Relaxed surfaces of Tm3GaO6 (Cmc21)

Miller indices refer to the conventional cell with roughly a = 8.7 Å, b = 10.9 Å, c = 5.3 Å. A slab's termination, or an adsorbate's site, needn't be the most stable one. Unless it was free, the lattice is the bulk crystal's, which may come from another functional.

A (110) slab (4 Ga, 24 O and 12 Tm atoms), relaxed in r2SCAN:
40
Lattice="5.3187 0 0 0 6.9554 0 0 0 28.3485" pbc="T T F"
O 1.995 5.471 7.83
O 1.889 1.63 8.073
Tm 2.767 3.515 8.147
Ga 2.724 0.065 8.546
O 4.512 0.184 8.885
O 4.436 3.488 9.354
Tm 0.335 5.376 9.488
O 1.718 3.684 9.928
Tm 0.515 1.785 9.998
O 1.79 6.853 10.239
O 4.478 5.502 11.337
Tm 3.2 3.549 11.521
O 4.41 1.704 11.697
O 1.748 1.957 12.002
Tm 2.951 0.142 12.091
O 1.946 5.122 12.701
Ga 0.133 5.281 12.905
O 4.466 3.815 13.498
Tm 0.289 1.902 13.56
O 4.663 6.642 13.905
O 2.004 0.313 14.443
Tm 2.949 5.053 14.789
O 1.807 3.14 14.85
Ga 2.793 1.674 15.444
O 4.606 1.833 15.647
O 4.407 4.998 16.347
Tm 0.292 6.813 16.257
O 1.751 5.251 16.652
Tm 0.541 3.406 16.828
O 1.818 1.454 17.011
O 4.449 0.103 18.11
O 4.378 3.272 18.421
Tm 3.175 5.17 18.35
Tm 2.995 1.579 18.861
O 1.776 3.467 18.995
O 1.852 6.771 19.464
Ga 0.065 6.891 19.802
Tm 0.108 3.44 20.202
O 4.548 5.325 20.276
O 4.654 1.485 20.519

A (221) slab (8 Ga, 48 O and 24 Tm atoms), relaxed in r2SCAN with the first 35 atoms held:
80
Lattice="6.9554 0 0 1.5452 12.6152 0 0 0 26.2952" pbc="T T F"
O 4.661 7.792 11.02
Ga 3.192 8.935 11.038
Tm 1.697 2.79 11.075
O 6.514 10.764 11.175
Tm 3.482 5.798 11.303
O 1.868 7.702 11.505
Tm 4.932 12.277 11.522
Tm 6.564 8.681 11.727
Tm 5.113 2.644 11.79
Ga 6.854 5.28 11.824
O 3.383 10.546 11.884
Tm 8.349 11.689 11.956
O 1.389 0.826 12.054
O 3.23 3.804 12.197
O 5.27 0.52 12.402
O 7.111 3.618 12.621
O 6.663 6.727 12.927
O 3.532 6.176 13.424
O 1.223 9.668 13.368
O 5.384 9.266 13.655
Ga 1.647 0.805 13.897
Tm 1.697 7.274 13.934
O 4.661 12.277 13.879
O 4.968 2.633 14.034
Tm 3.482 10.282 14.163
Tm 3.387 4.147 14.381
O 1.868 12.187 14.364
Tm 5.019 0.551 14.586
Tm 5.113 7.129 14.65
O 1.837 2.415 14.744
Ga 6.854 9.765 14.683
Tm 6.804 3.559 14.815
O 1.389 5.31 14.913
O 3.23 8.289 15.056
O 5.27 5.005 15.261
O 1.533 0.478 7.749
O 5.102 9.736 7.769
O 5.321 0.284 7.989
O 4.713 3.408 7.975
Ga 3.303 4.423 8.341
O 6.631 6.281 8.254
Tm 3.374 10.93 8.326
Tm 3.483 1.324 8.408
O 1.864 3.399 8.58
Tm 5.054 7.816 8.715
Ga 6.936 0.734 8.757
O 3.373 6.157 8.808
Tm 6.58 4.211 8.861
Tm 6.611 10.832 8.999
O 2.885 8.902 9.157
Tm 1.376 7.165 9.273
O 4.809 11.899 9.393
O 6.861 8.657 9.553
O 1.687 11.642 9.639
O 6.744 2.218 9.902
O 3.527 1.729 10.461
O 1.249 5.232 10.508
O 5.409 4.791 10.681
O 7.079 8.083 15.405
O 6.664 11.198 15.742
O 6.611 1.576 16.165
O 3.534 10.676 16.204
O 3.8 1.156 16.351
O 3.077 4.194 16.689
Ga 1.607 5.345 16.806
Tm 1.921 2.145 16.981
O 5.028 7.034 17.019
Tm 1.671 11.722 17.031
O 7.238 4.084 17.063
Tm 3.368 8.676 17.249
Tm 5.088 4.826 17.389
Tm 5.082 11.662 17.453
Ga 5.272 1.593 17.563
O 1.697 6.938 17.629
Tm 6.871 8.322 17.59
O 1.507 9.707 17.74
O 1.744 0.256 17.882
O 5.181 9.585 18.081
O 6.971 12.502 18.207
O 4.874 3.053 18.471
